Relaxed crystal structures

InGa3P4 (P-43m), relaxed in r2SCAN:
{"group": "P-43m", "cell": {"a": 5.566}, "sites": [["In", "1a", 0, 0, 0], ["Ga", "3c", 0, 0.5, 0.5], ["P", "4e", 0.2602, 0.2602, 0.2602]]}

Y3ScP4 (Pm-3m), relaxed in r2SCAN:
{"group": "Pm-3m", "cell": {"a": 5.604}, "sites": [["Sc", "1a", 0, 0, 0], ["Y", "3c", 0, 0.5, 0.5], ["P", "1b", 0.5, 0.5, 0.5], ["P", "3d", 0.5, 0, 0]]}

Y3ScP4 (R-3m), relaxed in r2SCAN:
{"group": "R-3m", "cell": {"a": 3.958, "c": 38.704}, "sites": [["Sc", "3a", 0, 0, 0], ["Y", "3b", 0, 0, 0.5], ["Y", "6c", 0, 0, 0.2523], ["P", "6c", 0, 0, 0.3714], ["P", "6c", 0, 0, 0.1238]]}

Y3ZrP4 (R-3m), relaxed in r2SCAN:
{"group": "R-3m", "cell": {"a": 3.93, "c": 38.772}, "sites": [["Zr", "3a", 0, 0, 0], ["Y", "3b", 0, 0, 0.5], ["Y", "6c", 0, 0, 0.2519], ["P", "6c", 0, 0, 0.3713], ["P", "6c", 0, 0, 0.1237]]}

Y3ScP4 (R-3m), relaxed in r2SCANh:
{"group": "R-3m", "cell": {"a": 3.955, "c": 38.69}, "sites": [["Sc", "3a", 0, 0, 0], ["Y", "3b", 0, 0, 0.5], ["Y", "6c", 0, 0, 0.2523], ["P", "6c", 0, 0, 0.3713], ["P", "6c", 0, 0, 0.1238]]}

CaZr3P4 (R-3m), relaxed in r2SCAN:
{"group": "R-3m", "cell": {"a": 3.798, "c": 38.059}, "sites": [["Ca", "3a", 0, 0, 0], ["Zr", "3b", 0, 0, 0.5], ["Zr", "6c", 0, 0, 0.2457], ["P", "6c", 0, 0, 0.3815], ["P", "6c", 0, 0, 0.1271]]}

Y3ScP4 (C2/m), relaxed in r2SCAN:
{"group": "C2/m", "cell": {"a": 13.116, "b": 3.96, "c": 6.853, "beta": 99.94}, "sites": [["Sc", "2a", 0, 0, 0], ["Y", "2d", 0, 0.5, 0.5], ["Y", "4i", 0.2475, 0, 0.751], ["P", "4i", 0.1234, 0, 0.3661], ["P", "4i", 0.3808, 0, 0.1184]]}

Y3ScP4 (R-3m), relaxed in r2SCAN:
{"group": "R-3m", "cell": {"a": 3.96, "c": 77.35}, "sites": [["P", "3a", 0, 0, 0], ["Sc", "6c", 0, 0, 0.6858], ["P", "6c", 0, 0, 0.3714], ["Y", "6c", 0, 0, 0.0596], ["P", "6c", 0, 0, 0.7477], ["Y", "6c", 0, 0, 0.4358], ["P", "6c", 0, 0, 0.1238], ["Y", "6c", 0, 0, 0.8119], ["P", "3b", 0, 0, 0.5]]}

Y3ScP4 (R3m), relaxed in r2SCAN:
{"group": "R3m", "cell": {"a": 4.05, "c": 40.135}, "sites": [["P", "3a", 0, 0, 0], ["Y", "3a", 0, 0, 0.7024], ["P", "3a", 0, 0, 0.4127], ["Y", "3a", 0, 0, 0.1174], ["P", "3a", 0, 0, 0.8273], ["Y", "3a", 0, 0, 0.5319], ["P", "3a", 0, 0, 0.2428], ["Sc", "3a", 0, 0, 0.9404]]}
